Relaxed crystal structures

SrRhZn3 (P4/nmm), relaxed in r2SCAN:
{"group": "P4/nmm", "origin": 2, "cell": {"a": 6.386, "c": 5.05}, "sites": [["Sr", "2a", 0.75, 0.25, 0], ["Rh", "2c", 0.25, 0.25, 0.3121], ["Zn", "2c", 0.25, 0.25, 0.8219], ["Zn", "4e", 0, 0, 0.5]]}

SrPdIn3 (Pnma), relaxed in r2SCAN:
{"group": "Pnma", "cell": {"a": 9.113, "b": 4.559, "c": 12.035}, "sites": [["Sr", "4c", 0.1912, 0.25, 0.0045], ["Pd", "4c", 0.1095, 0.25, 0.3585], ["In", "4c", 0.0576, 0.25, 0.5866], ["In", "4c", 0.3591, 0.25, 0.714], ["In", "4c", 0.3919, 0.25, 0.293]]}

SrPdIn3 (I4mm), relaxed in r2SCAN:
{"group": "I4mm", "cell": {"a": 4.643, "c": 11.933}, "sites": [["Sr", "2a", 0, 0, 0], ["Pd", "2a", 0, 0, 0.6187], ["In", "2a", 0, 0, 0.3971], ["In", "4b", 0, 0.5, 0.2369]]}

Li3SrPd (P21/m), relaxed in r2SCAN:
{"group": "P2_1/m", "cell": {"a": 5.872, "b": 5.919, "c": 7.318, "beta": 113.34}, "sites": [["Li", "2e", 0.1534, 0.25, 0.127], ["Li", "4f", 0.2703, 0.5075, 0.8019], ["Sr", "2e", 0.7064, 0.25, 0.6234], ["Pd", "2e", 0.1191, 0.25, 0.4671]]}

Li3SrPd (P-1), relaxed in r2SCAN:
{"group": "P-1", "cell": {"a": 5.863, "b": 5.935, "c": 7.306, "alpha": 91.37, "beta": 112.87, "gamma": 87.53}, "sites": [["Li", "2i", 0.1556, 0.2509, 0.1281], ["Li", "2i", 0.2742, 0.5075, 0.8111], ["Li", "2i", 0.2666, 0.9913, 0.7946], ["Sr", "2i", 0.7056, 0.2447, 0.6248], ["Pd", "2i", 0.1177, 0.2822, 0.4677]]}

Li3SrPd (I4mm), relaxed in r2SCAN:
{"group": "I4mm", "cell": {"a": 4.308, "c": 12.7}, "sites": [["Sr", "2a", 0, 0, 0], ["Pd", "2a", 0, 0, 0.5789], ["Li", "2a", 0, 0, 0.3752], ["Li", "4b", 0, 0.5, 0.2092]]}

SrLaAu3 (Cmcm), relaxed in r2SCAN:
{"group": "Cmcm", "cell": {"a": 4.049, "b": 28.891, "c": 4.596}, "sites": [["Sr", "4c", 0, 0.0706, 0.25], ["La", "4c", 0, 0.7986, 0.25], ["Au", "4c", 0, 0.3793, 0.25], ["Au", "4c", 0, 0.474, 0.25], ["Au", "4c", 0, 0.6856, 0.25]]}

SrLaAu3 (Cmcm), relaxed in PBEsol:
{"group": "Cmcm", "cell": {"a": 3.978, "b": 28.529, "c": 4.557}, "sites": [["Sr", "4c", 0, 0.0711, 0.25], ["La", "4c", 0, 0.7981, 0.25], ["Au", "4c", 0, 0.3791, 0.25], ["Au", "4c", 0, 0.4741, 0.25], ["Au", "4c", 0, 0.6852, 0.25]]}

SrLaAu3 (Cmcm), relaxed in r2SCAN:
{"group": "Cmcm", "cell": {"a": 3.937, "b": 29.044, "c": 4.624}, "sites": [["La", "4c", 0, 0.0701, 0.25], ["Sr", "4c", 0, 0.7955, 0.25], ["Au", "4c", 0, 0.3818, 0.25], ["Au", "4c", 0, 0.4758, 0.25], ["Au", "4c", 0, 0.6758, 0.25]]}
